Relaxed structures from a DFT study of the aqueous cleavage of the Si-O bond of Si(OSiH3)F2-OSiH3 (a cluster model of SiO2) by HF; 1 further explicit water

They can include metastable forms and fragments. Learned potentials proposed many of the starting structures.

The reactants' complex (3 F, 9 H, 3 O and 3 Si atoms, singlet), relaxed in B3LYP-D4 in a continuum of water:
18
pbc="F F F"
F -0.507 1.985 -0.882
Si 0.896 1.285 -0.571
F 1.961 2.239 -1.286
O 1.202 1.306 0.99
Si 0.946 0.838 2.56
O 0.963 -0.139 -1.28
Si 0.82 -1.791 -1.283
F -1.248 -0.502 0.794
O -2.847 -0.117 -1.036
H 1.026 -0.634 2.662
H -0.37 1.333 3.016
H 2.025 1.46 3.359
H 1.143 -2.322 0.059
H 1.789 -2.3 -2.28
H -0.555 -2.159 -1.682
H -1.903 -0.352 0.061
H -2.581 0.694 -1.501
H -2.761 -0.824 -1.698

The products' complex (3 F, 9 H, 3 O and 3 Si atoms, singlet), relaxed in B3LYP-D4 in a continuum of water:
18
pbc="F F F"
F -0.404 -0.102 -2.569
Si -0.062 1.23 -1.774
F -1.34 1.753 -0.991
O 1.302 1.239 -0.969
Si 2.181 0.65 0.321
O -0.473 -0.609 0.118
Si -0.627 -2.228 -0.184
F 0.103 2.306 -2.946
O -1.815 0.524 2.128
H 2.436 -0.793 0.15
H 1.484 0.941 1.59
H 3.461 1.391 0.275
H -0.565 -2.997 1.085
H 0.498 -2.614 -1.063
H -1.913 -2.532 -0.863
H -2.025 1.442 1.891
H -0.974 -0.201 0.877
H -1.267 0.598 2.926

An intermediate (3 F, 9 H, 3 O and 3 Si atoms, singlet), relaxed in B3LYP-D4 in a continuum of water:
18
pbc="F F F"
F -0.903 -1.575 -0.468
Si -1.032 -0.07 0.343
F -2.162 -0.727 1.322
O -1.492 0.71 -1.033
Si -1.674 0.306 -2.624
O 0.617 -0.206 0.755
Si 1.702 -1.429 0.326
F -1.1 1.36 1.243
O 1.464 1.72 2.059
H -2.736 -0.713 -2.798
H -0.401 -0.202 -3.188
H -2.065 1.545 -3.336
H 2.978 -0.995 0.939
H 1.846 -1.504 -1.141
H 1.283 -2.723 0.901
H 0.657 2.215 2.309
H 1.895 1.429 2.886
H 1.124 0.859 1.505

An intermediate (3 F, 9 H, 3 O and 3 Si atoms, singlet), relaxed in B3LYP-D4 in a continuum of water:
18
pbc="F F F"
F 0.366 2.153 0.679
Si 0.671 1.039 -0.455
F 0.984 2.195 -1.614
O -0.529 0.315 -1.298
Si -1.342 0.497 -2.732
O 0.33 -0.261 0.854
Si -0.853 -1.483 0.764
F 2.198 0.498 -0.482
O 1.819 -0.072 2.893
H -2.032 1.807 -2.76
H -0.398 0.395 -3.869
H -2.332 -0.601 -2.792
H -0.569 -2.374 -0.376
H -2.195 -0.879 0.68
H -0.69 -2.209 2.042
H 2.338 -0.878 3.053
H 1.314 0.071 3.71
H 0.922 -0.215 1.704
